Relaxed point defects in Ga12P11Sb (Cm)

Each is one defect in a periodic cell, named by the atoms that it adds and removes. Nearby atoms may have rearranged, and its site needn't be the most stable one. Unless it was free, the lattice is the bulk crystal's, which may come from another functional.

Ga in place of one Sb atom (Ga97P88Sb7, charge -1, atomic moments summing to 0.6 μB), relaxed in r2SCAN+rVV10:
192
Lattice="-0.0004 -7.7356 12.7745 -0.0004 7.7356 12.7745 -20.1067 0 0.0007" pbc="T T T"
Ga -11.052 -0.004 2.281
P -17.849 -0.001 2.385
P -4.507 0 2.383
Ga -15.671 0 3.17
Ga -8.909 -0.009 3.24
Ga -18.837 -1.94 3.268
Ga -2.401 0.001 3.34
Ga -12.465 1.616 3.35
Ga -18.836 1.939 3.266
Ga -12.468 -1.626 3.352
P -18.966 -1.933 5.624
P -5.593 -1.934 5.574
P -15.645 0.001 5.566
P -8.92 -0.001 5.624
P -18.965 1.935 5.623
P -5.593 1.933 5.572
P -12.33 -1.912 5.677
P -2.271 0 5.672
P -12.329 1.91 5.677
Ga -17.849 -3.865 6.411
Ga -11.163 -3.853 6.381
Ga -4.516 -3.865 6.415
Ga -14.555 -1.922 6.424
Ga -7.811 -1.919 6.411
Ga -1.109 -1.934 6.39
Ga -17.849 0.001 6.409
Ga -11.154 0 6.427
Ga -4.514 0.001 6.413
Ga -14.554 1.925 6.424
Ga -7.811 1.919 6.409
Ga -1.109 1.934 6.39
Ga -17.849 3.868 6.409
Ga -11.165 3.852 6.38
Ga -4.516 3.865 6.414
P -17.849 -3.866 8.779
P -11.145 -3.864 8.752
P -4.495 -3.868 8.778
P -14.545 -1.931 8.79
P -7.799 -1.936 8.783
P -1.091 -1.932 8.759
P -17.848 0.001 8.777
P -11.144 0 8.793
P -4.496 0 8.777
P -14.543 1.936 8.79
P -7.799 1.937 8.78
P -1.09 1.935 8.76
P -17.848 3.87 8.777
P -11.146 3.867 8.752
P -4.495 3.868 8.777
Ga -2.25 -3.867 9.5
Ga -12.297 -1.939 9.522
Ga -2.252 0.001 9.502
Ga -12.295 1.941 9.521
Ga -2.25 3.869 9.5
Ga -5.59 -5.802 9.608
Ga -15.633 -3.869 9.607
Ga -8.911 -3.868 9.569
Ga -18.958 -1.932 9.561
Ga -5.589 -1.935 9.607
Ga -15.634 0.003 9.61
Ga -8.902 0.002 9.569
Ga -18.957 1.935 9.561
Ga -5.59 1.935 9.606
Ga -15.632 3.874 9.605
Ga -8.913 3.869 9.568
Ga -5.591 5.801 9.608
P -12.317 -5.825 11.835
P -12.315 5.826 11.837
P -18.959 -5.799 11.928
P -8.916 -3.881 11.938
P -2.267 -3.866 11.855
P -18.958 -1.932 11.931
P -12.307 -1.946 11.88
P -8.904 0 11.936
P -2.266 0.001 11.857
P -18.957 1.936 11.931
P -12.308 1.948 11.879
P -8.916 3.882 11.937
P -2.267 3.869 11.854
P -18.96 5.802 11.928
P -5.592 -5.802 11.985
P -15.634 -3.875 11.984
P -5.591 -1.934 11.986
P -15.629 0.001 11.987
P -5.59 1.935 11.985
P -15.634 3.877 11.984
P -5.592 5.802 11.985
Ga -1.12 -5.799 12.551
Ga -11.185 -3.905 12.58
Ga -1.12 -1.933 12.556
Ga -11.172 0.002 12.566
Ga -1.12 1.937 12.555
Ga -11.186 3.906 12.579
Ga -1.121 5.803 12.551
Ga -14.493 -5.809 12.771
Ga -7.831 -5.827 12.792
Ga -17.864 -3.867 12.778
Ga -4.463 -3.87 12.771
Ga -14.506 -1.941 12.773
Ga -7.831 -1.944 12.778
Ga -17.863 0.002 12.778
Ga -4.464 0 12.771
Ga -14.506 1.942 12.772
Ga -7.83 1.945 12.777
Ga -17.864 3.87 12.778
Ga -4.462 3.87 12.771
Ga -14.493 5.811 12.77
Ga -7.832 5.827 12.79
Sb -1.117 -5.797 15.129
Sb -1.1 -1.93 15.134
Sb -11.177 -0.002 15.143
Sb -1.101 1.929 15.133
Sb -1.118 5.799 15.129
P -14.571 -5.824 15.159
P -7.754 -5.839 15.175
Sb -11.201 -4.067 15.16
P -17.807 -3.872 15.167
P -4.517 -3.864 15.159
P -14.554 -1.948 15.161
P -7.79 -1.949 15.165
P -17.788 0.001 15.167
P -4.533 0 15.161
P -14.553 1.95 15.16
P -7.79 1.947 15.164
P -17.806 3.872 15.167
P -4.515 3.864 15.159
Sb -11.197 4.063 15.158
P -14.572 5.823 15.159
P -7.748 5.832 15.173
Ga -5.586 -5.805 15.957
Ga -15.617 -3.884 15.962
Ga -8.787 -3.911 16.019
Ga -18.809 -1.932 16.04
Ga -5.603 -1.941 15.957
Ga -15.6 0.001 15.96
Ga -8.781 -0.001 16.034
Ga -18.81 1.932 16.04
Ga -5.603 1.941 15.957
Ga -15.618 3.884 15.963
Ga -8.785 3.908 16.021
Ga -5.582 5.804 15.958
Ga -2.407 -3.861 16.113
Ga -12.424 -2.022 16.09
Ga -2.413 0 16.109
Ga -12.422 2.016 16.09
Ga -2.405 3.86 16.112
P -15.638 -3.878 18.348
P -5.596 -1.935 18.346
P -15.635 0.001 18.345
P -5.595 1.935 18.346
P -15.638 3.879 18.349
P -8.915 -3.879 18.385
P -2.274 -3.868 18.446
P -18.964 -1.933 18.396
P -12.321 -1.945 18.428
P -8.91 -0.001 18.391
P -2.273 0 18.443
P -18.964 1.937 18.396
P -12.321 1.945 18.429
P -8.913 3.878 18.386
P -2.275 3.868 18.445
Ga -11.165 0 19.15
Ga -14.558 -1.94 19.179
Ga -7.812 -1.945 19.183
Ga -1.111 -1.934 19.163
Ga -17.849 0.002 19.181
Ga -4.516 0 19.187
Ga -14.558 1.942 19.181
Ga -7.811 1.943 19.183
Ga -1.11 1.935 19.163
P -14.546 -1.931 21.541
P -7.802 -1.936 21.549
P -1.091 -1.932 21.532
P -17.848 0.002 21.547
P -11.143 0.001 21.514
P -14.546 1.936 21.543
P -7.801 1.935 21.55
P -1.09 1.935 21.532
P -4.498 -0.001 21.551
Ga -18.958 -1.931 22.334
Ga -12.3 -1.93 22.273
Ga -8.909 0 22.344
Ga -2.251 0.001 22.274
Ga -18.958 1.934 22.334
Ga -12.299 1.932 22.272
Ga -15.632 0.002 22.373
P -2.265 0.002 24.628
P -15.636 0.001 24.748
P -8.938 0.001 24.696
Ga -17.866 0.001 25.545
Ga -11.194 0.004 25.475
Ga -4.461 0 25.543

Ga in place of one Sb atom (Ga97P88Sb7, charge -2), relaxed in r2SCAN+rVV10:
192
Lattice="-0.0004 -7.7356 12.7745 -0.0004 7.7356 12.7745 -20.1067 0 0.0007" pbc="T T T"
Ga -17.853 0 0.004
Ga -11.139 -0.006 2.34
P -17.808 -0.001 2.391
P -4.518 0.003 2.382
Ga -15.606 0 3.161
Ga -8.969 0.002 3.207
Ga -18.814 -1.935 3.264
Ga -12.373 -1.721 3.291
Ga -2.409 0.003 3.335
Ga -12.371 1.713 3.29
Ga -18.812 1.934 3.264
P -18.962 -1.933 5.622
P -5.594 -1.931 5.571
P -15.631 0 5.563
P -8.922 0.003 5.606
P -18.962 1.932 5.622
P -5.593 1.937 5.57
P -12.318 -1.932 5.65
P -2.27 0.001 5.669
P -12.317 1.932 5.65
Ga -17.844 -3.866 6.411
Ga -11.172 -3.853 6.384
Ga -4.517 -3.86 6.413
Ga -14.532 -1.93 6.406
Ga -7.82 -1.912 6.404
Ga -1.107 -1.934 6.387
Ga -17.834 0 6.405
Ga -11.167 0.001 6.39
Ga -4.516 0.004 6.408
Ga -14.53 1.929 6.406
Ga -7.818 1.918 6.402
Ga -1.106 1.935 6.388
Ga -17.843 3.866 6.41
Ga -11.172 3.853 6.386
Ga -4.517 3.867 6.413
P -17.846 -3.869 8.781
P -11.146 -3.869 8.755
P -4.495 -3.863 8.778
P -14.543 -1.937 8.777
P -7.801 -1.932 8.779
P -1.09 -1.932 8.758
P -17.844 0 8.778
P -11.146 0 8.767
P -4.496 0.003 8.775
P -14.542 1.933 8.778
P -7.801 1.936 8.777
P -1.09 1.937 8.758
P -17.846 3.869 8.78
P -11.144 3.869 8.756
P -4.495 3.87 8.778
Ga -2.251 -3.866 9.501
Ga -12.295 -1.936 9.51
Ga -2.252 0.002 9.499
Ga -12.294 1.936 9.511
Ga -2.251 3.871 9.501
Ga -5.592 -5.798 9.608
Ga -15.624 -3.871 9.611
Ga -8.914 -3.865 9.57
Ga -18.955 -1.933 9.56
Ga -5.595 -1.93 9.607
Ga -15.623 -0.002 9.605
Ga -8.913 0.002 9.567
Ga -18.955 1.934 9.56
Ga -5.595 1.936 9.606
Ga -15.625 3.866 9.61
Ga -8.913 3.869 9.57
Ga -5.593 5.805 9.609
P -18.958 -5.802 11.932
P -12.31 -5.829 11.854
P -8.919 -3.879 11.936
P -2.266 -3.866 11.856
P -18.959 -1.934 11.93
P -12.314 -1.942 11.863
P -8.908 0.004 11.936
P -2.266 0.002 11.854
P -18.958 1.936 11.93
P -12.314 1.945 11.864
P -8.919 3.886 11.936
P -2.267 3.869 11.856
P -18.959 5.804 11.932
P -12.313 5.828 11.852
P -5.595 -5.8 11.985
P -15.634 -3.875 11.987
P -5.591 -1.933 11.987
P -15.634 0 11.983
P -5.59 1.937 11.986
P -15.635 3.874 11.987
P -5.594 5.805 11.986
Ga -1.118 -5.799 12.557
Ga -11.193 -3.893 12.583
Ga -1.119 -1.932 12.555
Ga -11.183 0.002 12.557
Ga -1.119 1.936 12.553
Ga -11.193 3.897 12.584
Ga -1.118 5.802 12.557
Ga -14.486 -5.805 12.789
Ga -7.841 -5.825 12.794
Ga -17.861 -3.868 12.78
Ga -4.464 -3.87 12.771
Ga -14.504 -1.939 12.774
Ga -7.836 -1.943 12.779
Ga -17.864 0 12.777
Ga -4.463 0.002 12.77
Ga -14.505 1.937 12.774
Ga -7.836 1.951 12.778
Ga -17.862 3.869 12.78
Ga -4.464 3.874 12.772
Ga -14.488 5.805 12.788
Ga -7.839 5.831 12.797
Sb -1.104 -5.8 15.137
Sb -1.107 -1.929 15.135
Sb -11.172 0 15.132
Sb -1.107 1.933 15.133
Sb -1.106 5.805 15.136
P -14.541 -5.796 15.17
P -7.768 -5.829 15.172
P -17.807 -3.863 15.168
Sb -11.206 -3.935 15.157
P -4.514 -3.865 15.159
P -14.563 -1.934 15.162
P -7.775 -1.938 15.165
P -17.807 0.001 15.165
P -4.527 0.001 15.16
P -14.564 1.935 15.161
P -7.774 1.943 15.164
P -17.807 3.863 15.167
Sb -11.205 3.929 15.158
P -4.514 3.869 15.159
P -14.539 5.796 15.171
P -7.766 5.834 15.174
Ga -5.604 -5.8 15.952
Ga -15.612 -3.883 15.953
Ga -8.797 -3.892 16.012
Ga -18.817 -1.933 16.04
Ga -5.597 -1.937 15.955
Ga -15.619 0 15.957
Ga -8.781 0.003 16.036
Ga -18.819 1.934 16.041
Ga -5.597 1.94 15.955
Ga -15.613 3.883 15.954
Ga -8.796 3.897 16.011
Ga -5.602 5.804 15.953
Ga -2.405 -3.865 16.11
Ga -12.436 -1.957 16.105
Ga -2.414 0.002 16.11
Ga -12.437 1.953 16.104
Ga -2.405 3.869 16.11
P -15.639 -3.877 18.344
P -5.594 -1.932 18.346
P -15.642 -0.002 18.345
P -5.595 1.938 18.346
P -15.639 3.875 18.345
P -8.917 -3.872 18.384
P -2.274 -3.867 18.445
P -18.965 -1.936 18.397
P -12.323 -1.935 18.442
P -8.916 0.003 18.395
P -2.274 0.001 18.444
P -18.966 1.936 18.398
P -12.324 1.935 18.441
P -8.917 3.878 18.382
P -2.274 3.868 18.444
Ga -14.56 -1.94 19.184
Ga -7.816 -1.942 19.181
Ga -1.109 -1.934 19.164
Ga -17.85 0 19.184
Ga -11.171 0.001 19.171
Ga -4.518 0.003 19.187
Ga -14.56 1.938 19.184
Ga -7.816 1.948 19.181
Ga -1.11 1.935 19.165
P -14.545 -1.936 21.546
P -1.09 -1.931 21.534
P -11.147 0 21.534
P -14.544 1.932 21.546
P -7.801 1.937 21.55
P -1.09 1.936 21.535
P -7.801 -1.933 21.55
P -17.844 0 21.552
P -4.495 0.003 21.552
Ga -18.955 -1.932 22.337
Ga -12.299 -1.937 22.295
Ga -2.252 0.002 22.277
Ga -18.955 1.933 22.338
Ga -12.298 1.936 22.296
Ga -15.624 -0.002 22.384
Ga -8.911 0.002 22.354
P -2.263 0.001 24.632
P -8.945 0.002 24.703
P -15.628 0.001 24.756
Ga -11.192 0 25.541
Ga -4.464 0.002 25.542
